Relaxed point defects in CdIn2GeN4 (I-42m)

Each is one defect in a periodic cell, named by the atoms that it adds and removes. Nearby atoms may have rearranged, and its site needn't be the most stable one. Unless it was free, the lattice is the bulk crystal's, which may come from another functional.

One interstitial N atom (Cd8Ge8In16N33, charge +2, atomic moments summing to 0.7 μB), loosely relaxed in r2SCAN+rVV10:
65
Lattice="-9.9176 0 0 0 -9.9176 0 -4.9588 -4.9588 9.2343" pbc="T T T"
Cd -0.027 -9.915 0.013
Cd -4.992 -4.96 0.002
Ge -7.456 -2.501 0.006
N -6.314 -8.503 1.018
N -1.467 -8.528 1.069
N -8.521 -6.354 1.083
N -3.58 -6.354 1.09
N -6.382 -3.556 1.109
N -1.426 -3.545 1.093
N -8.539 -1.405 1.108
N -3.574 -1.409 1.086
In -7.126 -10.105 2.05
In -10.126 -7.209 2.099
In -2.539 -9.914 2.307
In -4.971 -7.425 2.305
In -7.459 -4.955 2.315
In -2.529 -4.93 2.295
In -9.943 -2.498 2.322
In -4.935 -2.524 2.301
N -11.081 -11.043 3.524
N -6.016 -11.045 3.548
N -9.333 -8.809 3.548
N -3.921 -8.839 3.523
N -8.141 -8.67 3.486
N -11.058 -6.014 3.543
N -6.018 -6 3.498
N -8.868 -3.894 3.527
N -3.885 -3.88 3.533
Ge -4.973 -9.915 4.63
Cd -2.53 -7.436 4.619
Ge -9.948 -4.955 4.624
Ge -4.958 -4.937 4.62
Cd -7.47 -2.492 4.609
Cd -2.546 -2.525 4.672
Ge -10.183 -10.114 4.81
Cd -7.195 -7.174 4.919
N -8.883 -11.018 5.728
N -3.917 -11 5.726
N -8.883 -6.038 5.737
N -3.904 -6.031 5.716
N -11.019 -3.896 5.727
N -6.06 -3.879 5.7
N -11.094 -8.853 5.772
N -6.031 -8.853 5.759
In -4.999 -12.405 6.931
In -7.469 -9.918 6.938
In -9.953 -7.452 6.95
In -12.426 -4.965 6.94
In -7.443 -4.924 6.943
In -9.97 -12.433 6.963
In -12.49 -9.942 6.995
In -4.935 -7.417 6.97
N -13.512 -13.483 8.144
N -8.536 -13.466 8.122
N -11.35 -11.319 8.147
N -6.39 -11.32 8.143
N -8.541 -8.521 8.141
N -6.381 -6.356 8.133
N -13.508 -8.515 8.177
N -11.351 -6.368 8.155
Ge -12.43 -12.405 9.213
Ge -7.493 -12.383 9.213
Cd -5.011 -9.886 9.214
Ge -7.457 -7.436 9.222
Cd -9.865 -4.992 9.154

One interstitial N atom (Cd8Ge8In16N33, charge -2, atomic moments summing to 0.8 μB), loosely relaxed in r2SCAN+rVV10:
65
Lattice="-9.9176 0 0 0 -9.9176 0 -4.9588 -4.9588 9.2343" pbc="T T T"
Cd -9.909 -9.912 0.027
Cd -4.946 -9.889 0.024
Ge -7.465 -7.464 0.017
Ge -2.484 -7.501 0.032
Cd -5.163 -5.169 0.022
Cd -9.884 -4.951 0.023
Ge -7.497 -2.485 0.031
Ge -2.495 -2.497 0.051
N -3.771 -3.778 0.622
N -6.37 -8.511 1.112
N -1.327 -8.502 1.111
N -8.506 -6.372 1.115
N -1.192 -3.469 1.093
N -8.498 -1.331 1.108
N -3.468 -1.203 1.098
N -3.568 -6.561 1.17
N -6.555 -3.571 1.171
In -2.555 -4.882 2.104
In -4.878 -2.559 2.107
In -7.405 -9.918 2.348
In -2.421 -9.848 2.357
In -4.983 -7.487 2.398
In -9.917 -7.405 2.35
In -7.486 -4.981 2.401
In -9.845 -2.42 2.355
N -5.966 -11.041 3.463
N -11.041 -5.964 3.462
N -3.882 -3.887 3.548
N -10.979 -10.982 3.573
N -8.83 -8.831 3.551
N -3.847 -8.845 3.592
N -6.058 -6.061 3.589
N -8.843 -3.845 3.594
Ge -4.93 -9.973 4.602
Ge -9.906 -9.906 4.649
Cd -2.475 -7.366 4.599
Ge -9.972 -4.93 4.603
Ge -4.947 -4.947 4.63
Cd -7.364 -2.474 4.599
Cd -2.496 -2.502 4.588
Cd -7.462 -7.471 4.749
N -8.83 -11.017 5.711
N -3.881 -11.044 5.728
N -5.994 -8.915 5.697
N -11.013 -8.83 5.71
N -8.907 -6.003 5.687
N -3.898 -6.046 5.737
N -11.037 -3.886 5.733
N -6.042 -3.898 5.736
In -9.904 -12.429 6.901
In -7.416 -9.977 6.939
In -12.426 -9.906 6.896
In -9.975 -7.413 6.934
In -5.019 -7.447 6.936
In -7.444 -5.022 6.929
In -4.972 -12.42 6.951
In -12.418 -4.975 6.952
N -8.16 -8.159 7.616
N -8.496 -13.49 8.101
N -11.387 -11.388 8.074
N -13.482 -8.502 8.101
N -13.481 -13.485 8.152
N -6.36 -11.341 8.19
N -11.335 -6.364 8.189
N -6.298 -6.302 8.189

One interstitial Cd atom (Cd9Ge8In16N32, charge +2), relaxed in r2SCAN+rVV10:
65
Lattice="-9.9176 0 0 0 -9.9176 0 -4.9588 -4.9588 9.2343" pbc="T T T"
Cd -9.911 -9.924 0.03
Cd -4.955 -9.92 0.027
Ge -7.442 -7.448 0.03
Ge -2.467 -7.449 0.018
Cd -9.914 -4.962 0.027
Ge -7.442 -2.474 0.014
Ge -2.47 -2.476 0.03
N -6.362 -8.527 1.117
N -1.386 -8.531 1.095
N -8.518 -6.368 1.115
N -1.389 -3.555 1.116
N -8.517 -1.399 1.099
N -3.547 -1.398 1.115
N -3.447 -6.47 1.28
Cd -4.951 -4.965 1.341
N -6.453 -3.462 1.267
In -7.482 -9.913 2.318
In -2.426 -9.931 2.313
In -9.903 -7.492 2.313
In -9.921 -2.435 2.317
In -4.944 -7.613 2.407
In -2.303 -4.973 2.407
In -7.606 -4.946 2.4
In -4.969 -2.31 2.401
N -6.006 -6.009 3.441
N -3.906 -3.91 3.443
N -10.987 -10.996 3.581
N -6.104 -10.934 3.592
N -3.802 -8.911 3.589
N -8.837 -8.846 3.583
N -10.922 -6.115 3.588
N -8.899 -3.812 3.592
Ge -4.953 -9.919 4.644
Cd -7.416 -7.42 4.612
Ge -9.914 -4.963 4.643
Ge -4.956 -4.96 4.615
Cd -2.495 -2.5 4.612
Cd -7.45 -12.383 4.684
Ge -9.915 -9.919 4.671
Cd -12.372 -7.461 4.676
N -3.939 -11.068 5.699
N -5.966 -8.77 5.694
N -8.765 -5.976 5.699
N -3.879 -6.036 5.7
N -11.063 -3.95 5.693
N -6.027 -3.889 5.707
N -8.863 -10.97 5.839
N -10.962 -8.87 5.839
In -9.925 -12.566 6.875
In -12.552 -9.93 6.881
In -7.267 -9.908 6.875
In -9.903 -7.28 6.881
In -4.961 -12.447 6.972
In -4.946 -7.392 6.968
In -12.441 -4.969 6.967
In -7.386 -4.955 6.972
N -11.412 -11.423 8.009
Cd -9.91 -9.928 8.008
N -8.414 -8.424 8.01
N -13.48 -13.491 8.191
N -8.508 -13.485 8.167
N -6.349 -11.326 8.167
N -13.479 -8.516 8.166
N -11.319 -6.354 8.166
N -6.344 -6.356 8.191

One interstitial Ge atom (Cd8Ge9In16N32, charge +4), loosely relaxed in r2SCAN+rVV10:
65
Lattice="-9.9176 0 0 0 -9.9176 0 -4.9588 -4.9588 9.2343" pbc="T T T"
Cd -5.284 -4.965 0.006
Cd -9.591 -4.95 0.013
Cd -9.87 -0.003 0
N -3.414 -6.227 1.048
N -1.543 -3.698 1.049
N -6.337 -8.498 1.092
N -1.369 -8.54 1.087
N -8.47 -6.404 1.141
N -6.404 -3.516 1.138
N -8.536 -1.424 1.097
N -3.589 -1.383 1.087
In -7.438 -9.917 2.295
In -2.48 -9.919 2.295
In -9.91 -7.455 2.319
In -4.988 -7.402 2.325
In -9.886 -2.513 2.332
In -4.969 -2.463 2.319
In -7.436 -4.96 2.357
In -2.477 -4.957 2.774
N -11.026 -11.04 3.459
N -6.041 -10.977 3.515
N -8.835 -8.86 3.514
N -3.848 -8.796 3.457
N -6.003 -5.99 3.53
N -8.87 -3.933 3.53
N -10.94 -6.126 3.621
N -3.936 -3.794 3.619
Ge -9.948 -9.95 4.539
Ge -4.93 -9.881 4.536
Cd -7.455 -7.385 4.546
Cd -7.424 -2.534 4.547
Cd -12.384 -12.344 4.691
Cd -12.413 -7.491 4.69
Ge -9.892 -4.994 4.686
Ge -4.987 -4.922 4.686
N -8.899 -11.081 5.605
N -5.98 -8.753 5.601
N -3.917 -10.944 5.698
N -10.964 -8.891 5.698
N -3.878 -6.015 5.713
N -11 -3.902 5.713
N -8.814 -6.081 5.769
N -6.064 -3.839 5.768
In -7.436 -9.921 6.447
In -9.927 -12.414 6.907
In -4.931 -12.36 6.902
In -12.399 -9.918 6.872
In -9.946 -7.478 6.905
In -4.951 -7.423 6.905
In -12.398 -4.958 6.933
In -7.438 -4.959 6.927
N -13.499 -13.457 8.134
N -8.548 -13.501 8.135
N -11.361 -11.36 8.087
N -13.434 -8.477 8.087
N -11.297 -6.379 8.132
N -6.326 -6.336 8.137
N -6.504 -11.18 8.17
N -8.368 -8.655 8.172
Ge -7.438 -12.565 9.226
Ge -12.398 -12.424 9.229
Ge -7.438 -9.921 9.229
Ge -12.399 -7.41 9.228
Ge -7.437 -7.273 9.226
Cd -9.963 -4.96 9.233

One interstitial Ge atom (Cd8Ge9In16N32, charge +2), loosely relaxed in r2SCAN+rVV10:
65
Lattice="-9.9176 0 0 0 -9.9176 0 -4.9588 -4.9588 9.2343" pbc="T T T"
Cd -4.96 -9.887 0
Cd -9.92 -4.963 0.012
Cd -6.011 -4.918 0.015
Ge -7.558 -2.387 0.043
Ge -3.612 -4.469 0.53
N -3.515 -1.353 1.039
N -6.359 -8.481 1.067
N -1.357 -8.491 1.112
N -8.49 -6.344 1.089
N -3.34 -6.286 1.087
N -1.545 -3.636 1.082
N -8.641 -1.334 1.115
N -6.623 -3.388 1.317
In -4.938 -7.364 2.233
In -7.434 -9.908 2.293
In -2.457 -9.885 2.299
In -9.862 -7.459 2.319
In -9.954 -2.489 2.348
In -4.893 -2.509 2.276
In -7.541 -4.976 2.481
In -2.346 -4.991 2.742
N -5.995 -10.986 3.432
N -3.868 -8.776 3.442
N -11.001 -10.971 3.531
N -8.797 -8.837 3.544
N -6.002 -6.02 3.51
N -8.914 -3.87 3.611
N -3.853 -3.832 3.634
N -10.865 -6.145 3.674
Ge -4.951 -9.882 4.504
Cd -7.397 -2.452 4.543
Ge -9.887 -9.916 4.612
Cd -7.419 -7.422 4.636
Ge -4.956 -4.952 4.646
Cd -12.329 -12.361 4.695
Cd -12.382 -7.512 4.66
Ge -9.874 -4.984 4.76
N -3.915 -10.976 5.609
N -5.985 -8.821 5.637
N -8.81 -11.01 5.681
N -3.843 -6.04 5.688
N -6.054 -3.867 5.681
N -10.947 -8.862 5.752
N -8.793 -6.066 5.824
N -10.973 -3.895 5.785
In -4.927 -12.397 6.843
In -7.328 -9.975 6.784
In -12.499 -9.885 6.787
In -9.861 -12.375 6.931
In -4.927 -7.444 6.87
In -12.385 -4.985 6.943
In -7.415 -4.895 6.94
In -9.901 -7.481 6.997
N -11.463 -11.418 7.975
N -13.506 -13.497 8.095
N -6.29 -11.315 8.087
N -8.275 -8.527 8.083
N -6.249 -6.286 8.078
N -8.487 -13.433 8.182
N -13.483 -8.517 8.155
N -11.321 -6.387 8.194
Cd -14.875 -14.803 9.233
Ge -12.461 -12.453 9.203
Ge -7.316 -12.401 9.198
Ge -7.303 -7.256 9.186

One interstitial Ge atom (Cd8Ge9In16N32, charge +3, atomic moments summing to 0.7 μB), loosely relaxed in r2SCAN+rVV10:
65
Lattice="-9.9176 0 0 0 -9.9176 0 -4.9588 -4.9588 9.2343" pbc="T T T"
Cd -9.879 -9.854 0.024
Cd -5.787 -4.956 0.012
Ge -7.534 -2.413 0.017
Ge -3.331 -4.531 0.484
N -3.536 -1.33 1.037
N -6.375 -8.483 1.079
N -1.359 -8.494 1.108
N -8.501 -6.338 1.083
N -1.637 -3.674 1.059
N -8.618 -1.393 1.127
N -3.321 -6.296 1.159
N -6.524 -3.42 1.245
In -7.445 -9.917 2.301
In -2.468 -9.869 2.304
In -9.858 -7.459 2.313
In -4.973 -7.383 2.273
In -4.9 -2.46 2.279
In -7.523 -4.961 2.422
In -9.963 -2.498 2.362
In -2.363 -5.027 2.88
N -11.02 -10.98 3.516
N -6.007 -10.981 3.453
N -8.81 -8.846 3.541
N -3.877 -8.779 3.457
N -6.029 -6.01 3.507
N -8.909 -3.889 3.578
N -3.889 -3.827 3.588
N -10.845 -6.184 3.707
Ge -4.957 -9.881 4.526
Cd -7.412 -2.461 4.536
Ge -9.904 -9.922 4.603
Cd -7.44 -7.414 4.624
Ge -4.988 -4.94 4.636
Cd -12.365 -12.345 4.694
Cd -12.392 -7.539 4.688
Ge -9.856 -4.989 4.758
N -3.922 -10.968 5.64
N -5.999 -8.804 5.64
N -8.827 -11.02 5.667
N -3.853 -6.02 5.662
N -10.987 -3.895 5.748
N -6.061 -3.847 5.684
N -10.954 -8.882 5.762
N -8.783 -6.058 5.839
In -7.351 -9.971 6.742
In -12.487 -9.901 6.834
In -9.879 -12.386 6.911
In -4.947 -12.382 6.865
In -4.926 -7.43 6.86
In -12.403 -4.966 6.931
In -7.412 -4.877 6.943
In -9.932 -7.463 6.972
N -11.436 -11.413 8.003
N -13.51 -13.482 8.101
N -6.336 -11.284 8.101
N -13.496 -8.512 8.148
N -8.301 -8.499 8.091
N -6.234 -6.263 8.083
N -8.505 -13.428 8.182
N -11.335 -6.371 8.173
Cd -9.948 -14.831 9.222
Ge -12.459 -12.439 9.21
Ge -7.326 -12.417 9.198
Cd -14.862 -9.924 9.225
Ge -7.33 -7.19 9.171

One interstitial In atom (Cd8Ge8In17N32, charge +3), loosely relaxed in r2SCAN+rVV10:
65
Lattice="-9.9176 0 0 0 -9.9176 0 -4.9588 -4.9588 9.2343" pbc="T T T"
Cd -9.91 -9.924 0.036
Ge -7.448 -7.454 0.033
Ge -2.482 -7.435 0.003
Ge -2.462 -2.468 0.032
N -6.37 -8.545 1.107
N -1.406 -8.51 1.088
N -8.537 -6.377 1.105
N -1.371 -3.546 1.106
N -8.497 -1.419 1.09
N -3.541 -1.38 1.104
N -3.474 -6.443 1.288
N -6.426 -3.493 1.272
In -4.951 -4.969 1.536
In -7.496 -9.919 2.315
In -2.412 -9.927 2.312
In -9.908 -7.505 2.312
In -9.916 -2.421 2.315
In -4.941 -7.697 2.404
In -2.22 -4.976 2.402
In -7.689 -4.945 2.398
In -4.974 -2.228 2.396
N -3.936 -3.939 3.348
N -5.978 -5.981 3.35
N -10.985 -10.995 3.579
N -6.119 -10.918 3.609
N -3.787 -8.929 3.608
N -8.839 -8.848 3.579
N -10.905 -6.128 3.608
N -8.915 -3.796 3.61
Cd -7.416 -7.422 4.597
Ge -4.956 -4.961 4.613
Cd -2.495 -2.502 4.595
Cd -7.456 -12.377 4.694
Ge -9.914 -9.92 4.675
Ge -4.954 -9.921 4.663
Cd -12.365 -7.467 4.685
Ge -9.912 -4.961 4.663
N -3.935 -11.085 5.697
N -5.97 -8.756 5.693
N -8.749 -5.98 5.697
N -3.881 -6.035 5.684
N -11.078 -3.945 5.693
N -6.024 -3.892 5.691
N -8.864 -10.969 5.837
N -10.958 -8.873 5.839
In -9.937 -12.544 6.866
In -12.534 -9.941 6.869
In -7.287 -9.898 6.866
In -9.892 -7.297 6.87
In -4.968 -12.448 6.976
In -4.94 -7.391 6.972
In -12.442 -4.976 6.971
In -7.385 -4.947 6.976
N -11.399 -11.407 8.042
N -8.426 -8.435 8.042
Cd -9.913 -9.922 8.11
N -13.48 -13.492 8.188
N -8.518 -13.47 8.155
N -6.363 -11.317 8.157
N -13.465 -8.525 8.154
N -11.309 -6.368 8.155
N -6.343 -6.353 8.188
Cd -14.872 -9.921 9.228
Ge -12.386 -7.448 9.232
Cd -9.913 -4.96 9.228

One interstitial In atom (Cd8Ge8In17N32, charge +1), loosely relaxed in r2SCAN+rVV10:
65
Lattice="-9.9176 0 0 0 -9.9176 0 -4.9588 -4.9588 9.2343" pbc="T T T"
Cd -5.007 -9.914 0.005
Cd -9.818 -4.957 0.006
In -3.014 -4.96 0.003
Cd -5.604 -4.937 0.012
Ge -7.501 -2.424 0.02
Ge -2.392 -7.631 0.068
N -1.266 -8.615 1.114
N -6.388 -8.506 1.095
N -8.511 -6.368 1.115
N -1.513 -3.616 1.062
N -8.564 -1.401 1.14
N -3.555 -1.37 1.052
N -6.496 -3.45 1.227
N -3.291 -6.54 1.359
In -7.448 -9.923 2.325
In -2.462 -9.925 2.304
In -4.991 -7.427 2.32
In -9.957 -2.501 2.317
In -4.919 -2.477 2.289
In -9.894 -7.45 2.353
In -7.504 -4.962 2.398
In -2.412 -4.963 2.715
N -11.024 -11.019 3.52
N -6.018 -10.996 3.487
N -3.858 -8.841 3.461
N -6.032 -6 3.526
N -8.9 -3.878 3.547
N -8.821 -8.851 3.565
N -3.905 -3.819 3.596
N -10.9 -6.102 3.663
Ge -4.916 -9.918 4.531
Cd -7.427 -2.503 4.538
Ge -9.943 -9.935 4.594
Cd -2.5 -7.488 4.623
Cd -7.456 -7.378 4.62
Cd -12.38 -12.365 4.71
Ge -9.879 -4.95 4.715
Ge -4.982 -4.932 4.651
N -5.938 -8.764 5.578
N -8.867 -11.048 5.654
N -3.936 -10.989 5.701
N -10.993 -8.865 5.714
N -3.866 -6.018 5.683
N -6.062 -3.845 5.718
N -8.815 -6.024 5.781
N -10.978 -3.869 5.76
In -7.365 -9.907 6.522
In -4.999 -12.364 6.927
In -12.454 -9.907 6.852
In -9.952 -7.44 6.922
In -4.934 -7.423 6.894
In -12.405 -4.948 6.921
In -7.417 -4.941 6.936
In -9.879 -12.392 6.965
N -8.252 -8.337 7.885
N -11.437 -11.404 8.041
N -13.508 -13.451 8.096
N -13.468 -8.503 8.135
N -6.233 -6.261 8.123
N -8.508 -13.502 8.192
N -6.475 -11.252 8.179
N -11.347 -6.365 8.153
Ge -12.453 -12.436 9.23
Ge -7.356 -7.241 9.177
Cd -14.765 -4.953 9.222

One interstitial In atom (Cd8Ge8In17N32, charge +2, atomic moments summing to 0.7 μB), loosely relaxed in r2SCAN+rVV10:
65
Lattice="-9.9176 0 0 0 -9.9176 0 -4.9588 -4.9588 9.2343" pbc="T T T"
Cd -5.006 -9.914 0.007
Cd -9.822 -4.955 0.009
In -3.033 -4.96 0.009
Cd -5.641 -4.947 0.01
Ge -7.498 -2.423 0.015
Ge -2.391 -7.628 0.057
N -1.271 -8.607 1.114
N -6.386 -8.506 1.093
N -8.504 -6.363 1.111
N -1.517 -3.621 1.065
N -8.562 -1.406 1.14
N -3.553 -1.368 1.056
N -6.48 -3.447 1.22
N -3.294 -6.533 1.351
In -7.448 -9.922 2.324
In -2.459 -9.923 2.306
In -9.888 -7.449 2.348
In -4.995 -7.428 2.322
In -9.957 -2.502 2.319
In -4.916 -2.468 2.296
In -7.501 -4.958 2.402
In -2.404 -4.959 2.725
N -11.021 -11.019 3.521
N -6.02 -10.994 3.491
N -3.855 -8.835 3.462
N -6.03 -5.999 3.524
N -8.896 -3.879 3.548
N -8.819 -8.849 3.563
N -3.902 -3.819 3.593
N -10.898 -6.109 3.661
Ge -4.919 -9.91 4.531
Cd -7.426 -2.503 4.541
Ge -9.94 -9.934 4.593
Cd -2.497 -7.489 4.631
Cd -7.453 -7.378 4.617
Ge -4.982 -4.93 4.65
Cd -12.38 -12.362 4.712
Ge -9.878 -4.955 4.713
N -5.939 -8.76 5.585
N -8.864 -11.044 5.654
N -3.938 -10.987 5.697
N -10.991 -8.867 5.716
N -3.865 -6.017 5.683
N -6.061 -3.845 5.72
N -8.813 -6.03 5.782
N -10.977 -3.873 5.755
In -7.363 -9.908 6.523
In -12.456 -9.909 6.845
In -4.999 -12.362 6.924
In -9.957 -7.438 6.919
In -4.929 -7.42 6.897
In -12.406 -4.944 6.919
In -7.415 -4.942 6.935
In -9.873 -12.399 6.953
N -8.271 -8.35 7.903
N -11.429 -11.411 8.033
N -13.513 -13.454 8.099
N -13.463 -8.509 8.136
N -11.346 -6.361 8.15
N -6.238 -6.268 8.126
N -8.509 -13.504 8.189
N -6.476 -11.245 8.176
Ge -12.452 -12.439 9.228
Ge -7.358 -7.244 9.184
Cd -14.77 -4.955 9.228

N in place of one Cd atom (Cd7Ge8In16N33, charge +1), loosely relaxed in r2SCAN+rVV10:
64
Lattice="-9.9176 0 0 0 -9.9176 0 -4.9588 -4.9588 9.2343" pbc="T T T"
Cd -9.914 -4.931 0.001
Ge -7.431 -2.487 0.009
Cd -4.989 -0.006 0.002
N -0.348 -9.569 0.223
N -0.982 -8.94 0.948
N -6.362 -8.497 1.08
N -3.489 -6.426 1.142
N -8.501 -6.332 1.073
N -6.339 -3.577 1.092
N -1.42 -3.555 1.082
N -8.467 -1.449 1.114
N -3.586 -1.415 1.076
In -7.458 -9.931 2.241
In -9.903 -2.459 2.241
In -4.982 -7.456 2.312
In -7.428 -4.923 2.323
In -2.458 -4.935 2.315
In -4.994 -2.489 2.326
In -2.587 -10.125 2.464
In -9.706 -7.329 2.462
N -10.973 -11.035 3.544
N -6.032 -10.96 3.514
N -8.801 -8.863 3.542
N -3.857 -8.826 3.508
N -11.007 -6.062 3.509
N -6.025 -6.035 3.505
N -8.873 -3.887 3.512
N -3.882 -3.894 3.506
Ge -9.917 -9.917 4.622
Ge -4.956 -9.909 4.622
Ge -9.923 -4.963 4.623
Ge -4.954 -4.965 4.614
Cd -7.446 -2.472 4.58
Cd -12.408 -7.428 4.665
Cd -7.38 -7.424 4.661
Cd -12.413 -2.539 4.664
N -8.835 -10.999 5.701
N -3.873 -10.992 5.697
N -10.991 -8.843 5.7
N -5.972 -8.8 5.726
N -8.84 -6.046 5.698
N -3.886 -6.033 5.718
N -11.034 -3.946 5.724
N -6.045 -3.873 5.677
In -9.987 -12.398 6.843
In -7.435 -9.851 6.844
In -4.942 -12.432 6.905
In -12.397 -9.914 6.92
In -9.918 -7.439 6.921
In -7.403 -4.973 6.905
In -4.945 -7.368 7.021
In -12.464 -4.975 7.017
N -8.549 -13.488 8.092
N -13.438 -13.39 8.107
N -11.275 -11.294 8.139
N -6.348 -11.29 8.092
N -8.537 -8.558 8.139
N -13.458 -8.526 8.143
N -11.31 -6.379 8.141
N -6.441 -6.387 8.119
Ge -7.665 -12.173 8.965
Ge -12.38 -12.377 9.205
Cd -9.933 -9.901 9.23
Ge -7.458 -7.453 9.209

N in place of one Cd atom (Cd7Ge8In16N33, charge +3), loosely relaxed in r2SCAN+rVV10:
64
Lattice="-9.9176 0 0 0 -9.9176 0 -4.9588 -4.9588 9.2343" pbc="T T T"
Cd -4.96 -9.909 0.035
Cd -9.91 -4.939 0.027
Ge -7.446 -7.471 0.148
N -9.438 -9.569 0.334
N -0.615 -9.03 0.819
N -8.858 -0.781 0.8
N -3.497 -6.432 1.127
N -8.527 -6.345 1.135
N -1.399 -3.534 1.057
N -6.488 -3.426 1.116
N -3.543 -1.398 1.053
N -6.334 -8.531 1.171
In -2.369 -10.014 2.233
In -9.982 -2.374 2.23
In -7.468 -4.905 2.341
In -2.462 -4.926 2.282
In -4.951 -2.452 2.277
In -7.411 -9.846 2.44
In -4.913 -7.47 2.378
In -9.831 -7.42 2.403
N -6.047 -11.033 3.524
N -3.787 -8.929 3.473
N -11.03 -6.062 3.488
N -6.026 -6.012 3.473
N -3.896 -3.88 3.46
N -8.916 -3.807 3.468
N -10.996 -11.013 3.575
N -8.839 -8.833 3.621
Ge -4.923 -9.97 4.606
Cd -12.404 -7.471 4.639
Ge -9.965 -4.937 4.583
Ge -4.956 -4.942 4.581
Cd -7.469 -2.498 4.648
Cd -2.524 -2.503 4.605
Ge -9.942 -9.935 4.672
Cd -7.384 -7.372 4.664
N -5.98 -8.842 5.658
N -8.856 -5.986 5.664
N -3.894 -6.035 5.673
N -11.078 -3.914 5.718
N -6.035 -3.893 5.699
N -3.917 -11.077 5.768
N -8.859 -11.012 5.752
N -11.019 -8.863 5.759
In -9.986 -12.426 6.883
In -12.439 -9.951 6.922
In -7.436 -9.851 6.855
In -9.868 -7.438 6.871
In -4.993 -7.387 6.928
In -12.458 -5.017 6.937
In -7.41 -4.981 6.937
In -5.009 -12.487 6.99
N -8.536 -13.485 8.115
N -11.443 -11.442 8.142
N -6.343 -11.268 8.107
N -13.501 -8.488 8.121
N -6.446 -6.435 8.061
N -11.265 -6.328 8.092
N -8.597 -8.599 8.173
N -13.679 -13.775 8.546
Ge -7.583 -12.229 9.014
Ge -12.333 -7.441 9.055
Cd -10.02 -9.948 9.219
Ge -7.462 -7.457 9.17

N in place of one Cd atom (Cd7Ge8In16N33, charge -1), loosely relaxed in r2SCAN+rVV10:
64
Lattice="-9.9176 0 0 0 -9.9176 0 -4.9588 -4.9588 9.2343" pbc="T T T"
Cd -9.908 -4.964 0.002
Cd -4.938 -4.989 0.021
Ge -7.4 -2.517 0.034
Cd -4.952 -0.005 -0.001
N -1.33 -8.565 0.748
N -6.341 -8.504 1.093
N -8.517 -6.374 1.112
N -3.517 -6.399 1.149
N -6.304 -3.614 1.112
N -1.414 -3.58 1.093
N -8.421 -1.498 1.139
N -3.536 -1.399 1.104
In -7.464 -9.935 2.232
In -9.901 -2.456 2.231
In -2.434 -9.965 2.341
In -9.869 -7.478 2.349
In -4.962 -7.46 2.333
In -7.44 -4.953 2.333
In -2.457 -4.955 2.336
In -4.96 -2.476 2.326
N -10.971 -11.033 3.532
N -6.029 -10.97 3.51
N -8.8 -8.863 3.535
N -3.84 -8.854 3.507
N -10.982 -6.075 3.515
N -6.021 -6.043 3.525
N -8.87 -3.888 3.516
N -3.874 -3.893 3.524
Ge -9.906 -9.929 4.613
Ge -4.939 -9.929 4.618
Ge -9.911 -4.977 4.629
Ge -4.951 -4.964 4.626
Cd -7.441 -2.479 4.579
Cd -12.395 -7.441 4.652
Cd -7.408 -7.427 4.659
Cd -12.401 -2.51 4.655
N -8.832 -11.004 5.701
N -3.89 -11.019 5.724
N -10.98 -8.854 5.707
N -5.97 -8.811 5.711
N -8.815 -6.022 5.732
N -3.876 -6.038 5.729
N -11.031 -3.947 5.724
N -6.042 -3.873 5.675
In -9.963 -12.409 6.869
In -12.391 -9.938 6.919
In -7.43 -9.865 6.864
In -9.898 -7.44 6.922
In -4.974 -12.466 6.979
In -4.93 -7.4 7.016
In -12.45 -4.979 7.031
In -7.353 -4.944 6.991
N -8.558 -13.454 8.094
N -13.404 -13.39 8.121
N -6.378 -11.265 8.088
N -6.453 -6.469 8.09
N -11.274 -11.297 8.15
N -8.551 -8.571 8.155
N -13.438 -8.544 8.154
N -11.294 -6.393 8.156
Ge -7.538 -12.286 9.103
N -5.604 -14.22 9.175
Ge -12.369 -12.377 9.23
Ge -7.458 -7.475 9.223

N in place of one Cd atom (Cd7Ge8In16N33, charge +2, atomic moments summing to 0.7 μB), loosely relaxed in r2SCAN+rVV10:
64
Lattice="-9.9176 0 0 0 -9.9176 0 -4.9588 -4.9588 9.2343" pbc="T T T"
Cd -4.986 -9.92 0.01
Ge -7.404 -7.396 0.041
Cd -9.921 -4.917 0.011
Ge -7.435 -2.489 0
N -0.294 -9.581 0.097
N -0.891 -9.002 0.882
N -6.367 -8.509 1.102
N -3.517 -6.416 1.15
N -8.526 -6.333 1.094
N -6.345 -3.587 1.081
N -1.427 -3.548 1.086
N -8.475 -1.434 1.081
N -3.58 -1.404 1.076
In -9.905 -2.453 2.232
In -7.462 -9.947 2.261
In -4.987 -7.46 2.334
In -7.435 -4.918 2.339
In -2.468 -4.929 2.314
In -4.992 -2.493 2.316
In -2.588 -10.123 2.47
In -9.708 -7.324 2.51
N -10.96 -11.029 3.539
N -6.031 -10.972 3.515
N -3.858 -8.83 3.52
N -11.023 -6.053 3.519
N -6.036 -6.035 3.513
N -8.886 -3.874 3.512
N -3.889 -3.888 3.508
N -8.795 -8.873 3.556
Ge -9.916 -9.921 4.636
Ge -4.963 -9.914 4.624
Ge -9.93 -4.955 4.622
Ge -4.959 -4.962 4.613
Cd -7.458 -2.468 4.584
Cd -2.49 -2.531 4.639
Cd -12.406 -7.435 4.669
Cd -7.378 -7.426 4.676
N -8.835 -10.996 5.723
N -3.87 -10.997 5.697
N -10.989 -8.844 5.711
N -5.97 -8.807 5.732
N -8.85 -6.039 5.695
N -3.895 -6.033 5.717
N -11.037 -3.931 5.725
N -6.057 -3.878 5.678
In -9.973 -12.408 6.852
In -4.994 -12.4 6.862
In -12.404 -9.904 6.919
In -7.432 -9.843 6.865
In -9.909 -7.443 6.927
In -7.412 -4.983 6.907
In -4.952 -7.375 7.016
In -12.427 -5.017 6.97
N -13.371 -13.326 8.028
N -8.544 -13.495 8.106
N -11.311 -11.324 8.133
N -6.342 -11.291 8.116
N -13.463 -8.53 8.14
N -11.299 -6.378 8.147
N -6.435 -6.385 8.114
N -8.544 -8.562 8.161
Ge -7.676 -12.165 8.972
Cd -9.935 -9.913 9.23
Ge -7.455 -7.446 9.209
